Relaxed structures: Pm-3m Na3OCl(100) on Aea2 Si2CN4(100)

5 cells of Na3OCl(100) on 3 of Si2CN4(100), with [012] along [01-3]; the film is strained by +3.5% and −0.6% in the plane and −0.4% along its normal. The learned potential PET-MAD placed the film on the substrate, for up to three pairs of terminations. DFT then relaxed up to 6 Å on each side of the interface, with the rest of the substrate held and the rest of the film rigid, and the same atoms of each slab alone.

The interface (21 C, 25 Cl, 84 N, 75 Na, 25 O and 42 Si atoms), relaxed in r2SCAN+rVV10:
272
Lattice="7.2527 6.9684 0 -7.2527 6.9684 0 0 0 53.76" pbc="T T F"
N -0.733 2.68 7.366
N -3.151 9.649 7.366
N 1.685 9.649 7.366
C -5.122 6.603 7.822
C -0.287 6.603 7.822
C 4.548 6.603 7.822
N -5.366 7.804 7.791
N -0.531 7.804 7.791
N 4.304 7.804 7.791
Si -2.223 2.332 7.86
N -4.987 5.424 7.853
N -0.152 5.425 7.853
N 4.683 5.424 7.853
Si -4.64 9.3 7.86
Si 0.195 9.3 7.86
Si -0.022 3.79 8.382
Si -2.439 10.758 8.382
Si 2.396 10.758 8.382
N -3.172 3.497 8.658
N 1.663 3.497 8.658
N -0.755 10.465 8.658
N -0.738 3.741 9.998
N -3.155 10.709 9.998
N 1.68 10.709 9.998
Si -2.417 4.102 10.116
Si 2.419 4.102 10.116
Si 0.001 11.07 10.116
N -2.688 5.763 10.3
N 2.147 5.763 10.3
N -0.27 12.732 10.3
C -2.635 6.93 10.599
C 2.201 6.93 10.599
C 7.036 6.93 10.599
N -0.228 1.131 10.885
N -2.646 8.1 10.885
N 2.189 8.1 10.885
Si 0.004 2.788 11.225
Si -2.413 9.756 11.225
Si 2.422 9.756 11.225
N -3.163 3.189 11.384
N 1.672 3.189 11.384
N -0.746 10.158 11.384
N -0.737 3.167 12.735
N -3.154 10.136 12.735
N 1.681 10.136 12.735
Si -2.412 2.816 12.89
Si 2.423 2.816 12.89
Si 0.005 9.784 12.89
N -5.109 8.164 13.274
N -0.274 8.164 13.274
N 4.561 8.164 13.274
C -5.077 6.968 13.415
C -0.242 6.968 13.415
C 4.593 6.968 13.415
N -5.109 5.772 13.557
N -0.274 5.772 13.557
N 4.561 5.772 13.557
Si 0.005 4.153 13.941
Si -2.412 11.121 13.941
Si 2.423 11.121 13.941
N -3.154 3.801 14.096
N 1.681 3.801 14.096
N -0.737 10.769 14.096
N -0.737 3.801 15.459
N -3.154 10.769 15.459
N 1.681 10.769 15.459
Si -2.412 4.153 15.613
Si 2.423 4.153 15.613
Si 0.005 11.121 15.613
N -2.692 5.772 15.998
N 2.144 5.772 15.998
N -0.274 12.741 15.998
C -2.66 6.968 16.139
C 2.175 6.968 16.139
C 7.01 6.968 16.139
N -0.274 1.196 16.28
N -2.692 8.164 16.28
N 2.144 8.164 16.28
Si 0.005 2.816 16.665
Si -2.412 9.784 16.665
Si 2.423 9.784 16.665
N -3.154 3.167 16.819
N 1.681 3.167 16.819
N -0.737 10.136 16.819
N -0.737 3.167 18.182
N -3.154 10.136 18.182
N 1.681 10.136 18.182
Si -2.412 2.816 18.337
Si 2.423 2.816 18.337
Si 0.005 9.784 18.337
N -5.109 8.164 18.721
N -0.274 8.164 18.721
N 4.561 8.164 18.721
C -5.077 6.968 18.862
C -0.242 6.968 18.862
C 4.593 6.968 18.862
N -5.109 5.772 19.003
N -0.274 5.772 19.003
N 4.561 5.772 19.003
Si 0.005 4.153 19.388
Si -2.412 11.121 19.388
Si 2.423 11.121 19.388
N -3.154 3.801 19.542
N 1.681 3.801 19.542
N -0.737 10.769 19.542
N -0.739 3.798 20.908
N -3.153 10.768 20.909
N 1.673 10.752 20.904
Si 2.431 4.179 21.046
Si 0.001 11.151 21.05
Si -2.413 4.181 21.053
N 2.202 5.845 21.34
N -2.66 5.831 21.353
N -0.239 12.795 21.43
C -2.655 7.004 21.619
C 7.069 7.016 21.645
C 2.196 7.003 21.658
N -0.17 1.228 21.885
N -2.712 8.173 21.909
N 2.138 8.152 22.046
Si 0.009 2.901 22.187
Si -2.413 9.83 22.162
Si 2.404 9.846 22.18
N -0.728 10.139 22.226
N -3.176 3.241 22.273
N 1.698 3.229 22.271
N -0.764 3.382 23.671
N -3.135 10.233 23.685
N 1.648 10.267 23.68
Si -2.406 2.879 23.79
Si 2.413 2.999 23.833
Si -0.051 10.068 23.82
N 4.875 8.106 23.864
N 0.069 6.077 24.032
C 4.689 6.975 24.219
C -0.189 7.24 24.192
C -4.72 7.043 24.294
N -4.889 8.251 24.315
N -4.566 5.846 24.396
N -0.414 8.43 24.43
N 4.356 5.875 24.625
Si 0.074 4.461 24.825
Na 2.292 7.398 24.778
N -0.703 11.195 24.824
Si 2.511 11.118 24.935
Si -2.362 11.219 24.928
N 1.632 3.873 24.996
N -3.236 3.444 25.117
Na 0.332 13.23 25.424
Na -2.607 8.48 25.526
O -0.662 4.71 26.23
O -2.816 10.69 26.4
O 1.813 11.229 26.393
Na 1.577 2.056 26.55
Na -1.459 2.577 26.498
Na -2.792 5.235 26.521
Na 2.538 5.088 26.677
O -0.219 0.856 26.829
O 2.97 7.21 26.869
Na 5.104 6.689 26.968
Na 2.846 9.299 27.049
Na -0.321 10.506 26.959
Cl -3.47 7.385 27.996
Na -0.791 5.598 28.684
Na -2.774 10.078 28.768
Na 1.755 11.56 28.778
Na -0.013 1.244 28.908
Cl -2.692 3.306 28.948
Na 2.657 7.043 28.946
Cl 0.28 8.688 28.987
Cl 1.713 4.244 29.149
Cl -1.06 12.431 29.157
O 0.255 1.554 31.073
Na -0.471 3.644 31.073
Na -3.372 5.038 31.073
Na 3.881 5.038 31.073
O -1.196 5.734 31.073
Na -6.273 6.431 31.073
Na 0.98 6.431 31.073
O 3.156 7.128 31.073
Na -1.921 7.825 31.073
Na 5.332 7.825 31.073
Na -4.822 9.219 31.073
Na 2.43 9.219 31.073
O -2.647 9.916 31.073
Na -0.471 10.612 31.073
O 1.705 11.309 31.073
Na 0.255 1.554 33.282
Cl -2.647 2.947 33.282
Cl 1.705 4.341 33.282
Na -1.196 5.734 33.282
Cl -4.097 7.128 33.282
Na 3.156 7.128 33.282
Cl 0.255 8.522 33.282
Na -2.647 9.916 33.282
Na 1.705 11.309 33.282
Cl -1.196 12.703 33.282
O 0.255 1.554 35.49
Na -0.471 3.644 35.49
Na -3.372 5.038 35.49
Na 3.881 5.038 35.49
O -1.196 5.734 35.49
Na -6.273 6.431 35.49
Na 0.98 6.431 35.49
O 3.156 7.128 35.49
Na -1.921 7.825 35.49
Na 5.332 7.825 35.49
Na -4.822 9.219 35.49
Na 2.43 9.219 35.49
O -2.647 9.916 35.49
Na -0.471 10.612 35.49
O 1.705 11.309 35.49
Na 0.255 1.554 37.699
Cl -2.647 2.947 37.699
Cl 1.705 4.341 37.699
Na -1.196 5.734 37.699
Cl -4.097 7.128 37.699
Na 3.156 7.128 37.699
Cl 0.255 8.522 37.699
Na -2.647 9.916 37.699
Na 1.705 11.309 37.699
Cl -1.196 12.703 37.699
O 0.255 1.554 39.907
Na -0.471 3.644 39.907
Na -3.372 5.038 39.907
Na 3.881 5.038 39.907
O -1.196 5.734 39.907
Na -6.273 6.431 39.907
Na 0.98 6.431 39.907
O 3.156 7.128 39.907
Na -1.921 7.825 39.907
Na 5.332 7.825 39.907
Na -4.822 9.219 39.907
Na 2.43 9.219 39.907
O -2.647 9.916 39.907
Na -0.471 10.612 39.907
O 1.705 11.309 39.907
Na 0.259 1.544 42.11
Cl -2.645 2.958 42.1
Cl 1.707 4.352 42.1
Na -1.191 5.725 42.11
Cl -4.095 7.139 42.1
Na 3.16 7.119 42.11
Cl 0.256 8.533 42.1
Na -2.642 9.906 42.11
Na 1.71 11.3 42.11
Cl -1.194 12.714 42.1
O 0.253 1.552 44.321
Na -0.478 3.64 44.298
Na -3.37 5.026 44.299
Na 3.874 5.034 44.298
O -1.197 5.733 44.321
Na -6.28 6.428 44.298
Na 0.981 6.42 44.299
O 3.154 7.126 44.321
Na -1.928 7.821 44.298
Na 5.333 7.814 44.299
Na -4.821 9.207 44.299
Na 2.423 9.215 44.298
O -2.648 9.914 44.321
Na -0.469 10.601 44.299
O 1.704 11.307 44.321
Cl -2.636 2.948 46.366
Cl 1.716 4.342 46.366
Cl -4.087 7.129 46.366
Cl 0.265 8.523 46.366
Cl -1.185 12.704 46.366
Na 0.252 1.551 46.486
Na -1.198 5.732 46.486
Na 3.153 7.126 46.486
Na -2.649 9.913 46.486
Na 1.703 11.307 46.486

The strained slab of Pm-3m Na3OCl(100) alone (25 Cl, 75 Na and 25 O atoms), relaxed in r2SCAN+rVV10:
125
Lattice="7.2527 6.9684 0 -7.2527 6.9684 0 0 0 33.6" pbc="T T F"
Na -0.475 3.618 6.832
Na 3.876 5.01 6.835
Na -6.28 6.405 6.836
Na -1.924 7.798 6.823
Na 2.421 9.193 6.837
O 0.248 1.527 6.951
Na -3.373 5.009 7.017
O -1.2 5.709 6.953
Na 0.981 6.4 7.01
O 3.149 7.101 6.954
Na 5.33 7.794 7
Na -4.823 9.191 7.004
O -2.652 9.889 6.95
Na -0.471 10.583 7.005
O 1.7 11.283 6.953
Cl -2.655 2.926 9.117
Cl 1.7 4.314 9.118
Cl -4.107 7.1 9.116
Cl 0.239 8.51 9.117
Cl -1.199 12.679 9.113
Na 0.247 1.513 9.155
Na -1.202 5.7 9.157
Na 3.159 7.097 9.157
Na -2.65 9.877 9.156
Na 1.695 11.277 9.156
O 0.25 1.525 11.364
Na -0.475 3.615 11.364
Na -3.376 5.009 11.364
Na 3.876 5.009 11.364
O -1.2 5.706 11.364
Na -6.277 6.403 11.364
Na 0.975 6.403 11.364
O 3.151 7.099 11.364
Na -1.926 7.796 11.364
Na 5.327 7.796 11.364
Na -4.827 9.19 11.364
Na 2.426 9.19 11.364
O -2.651 9.887 11.364
Na -0.475 10.584 11.364
O 1.701 11.28 11.364
Na 0.25 1.525 13.573
Cl -2.651 2.918 13.573
Cl 1.7 4.312 13.573
Na -1.2 5.706 13.573
Cl -4.102 7.099 13.573
Na 3.151 7.099 13.573
Cl 0.25 8.493 13.573
Na -2.651 9.887 13.573
Na 1.701 11.28 13.573
Cl -1.2 12.674 13.573
O 0.25 1.525 15.781
Na -0.475 3.615 15.781
Na -3.376 5.009 15.781
Na 3.876 5.009 15.781
O -1.2 5.706 15.781
Na -6.277 6.403 15.781
Na 0.975 6.403 15.781
O 3.151 7.099 15.781
Na -1.926 7.796 15.781
Na 5.327 7.796 15.781
Na -4.827 9.19 15.781
Na 2.426 9.19 15.781
O -2.651 9.887 15.781
Na -0.475 10.584 15.781
O 1.701 11.28 15.781
Na 0.25 1.525 17.99
Cl -2.651 2.918 17.99
Cl 1.7 4.312 17.99
Na -1.2 5.706 17.99
Cl -4.102 7.099 17.99
Na 3.151 7.099 17.99
Cl 0.25 8.493 17.99
Na -2.651 9.887 17.99
Na 1.701 11.28 17.99
Cl -1.2 12.674 17.99
O 0.25 1.525 20.198
Na -0.475 3.615 20.198
Na -3.376 5.009 20.198
Na 3.876 5.009 20.198
O -1.2 5.706 20.198
Na -6.277 6.403 20.198
Na 0.975 6.403 20.198
O 3.151 7.099 20.198
Na -1.926 7.796 20.198
Na 5.327 7.796 20.198
Na -4.827 9.19 20.198
Na 2.426 9.19 20.198
O -2.651 9.887 20.198
Na -0.475 10.584 20.198
O 1.701 11.28 20.198
Na 0.255 1.516 22.401
Cl -2.649 2.93 22.391
Cl 1.702 4.323 22.391
Na -1.196 5.697 22.401
Cl -4.1 7.111 22.391
Na 3.156 7.09 22.401
Cl 0.252 8.504 22.391
Na -2.646 9.878 22.401
Na 1.705 11.271 22.401
Cl -1.199 12.685 22.391
O 0.249 1.523 24.612
Na -0.483 3.611 24.589
Na -3.375 4.998 24.59
Na 3.869 5.005 24.589
O -1.202 5.704 24.612
Na -6.285 6.399 24.589
Na 0.977 6.391 24.59
O 3.15 7.098 24.612
Na -1.933 7.793 24.589
Na 5.328 7.785 24.59
Na -4.825 9.179 24.59
Na 2.419 9.186 24.589
O -2.652 9.885 24.612
Na -0.474 10.572 24.59
O 1.699 11.279 24.612
Cl -2.64 2.919 26.657
Cl 1.711 4.313 26.657
Cl -4.091 7.1 26.657
Cl 0.26 8.494 26.657
Cl -1.19 12.675 26.657
Na 0.248 1.522 26.777
Na -1.203 5.703 26.777
Na 3.149 7.097 26.777
Na -2.653 9.884 26.777
Na 1.698 11.278 26.777
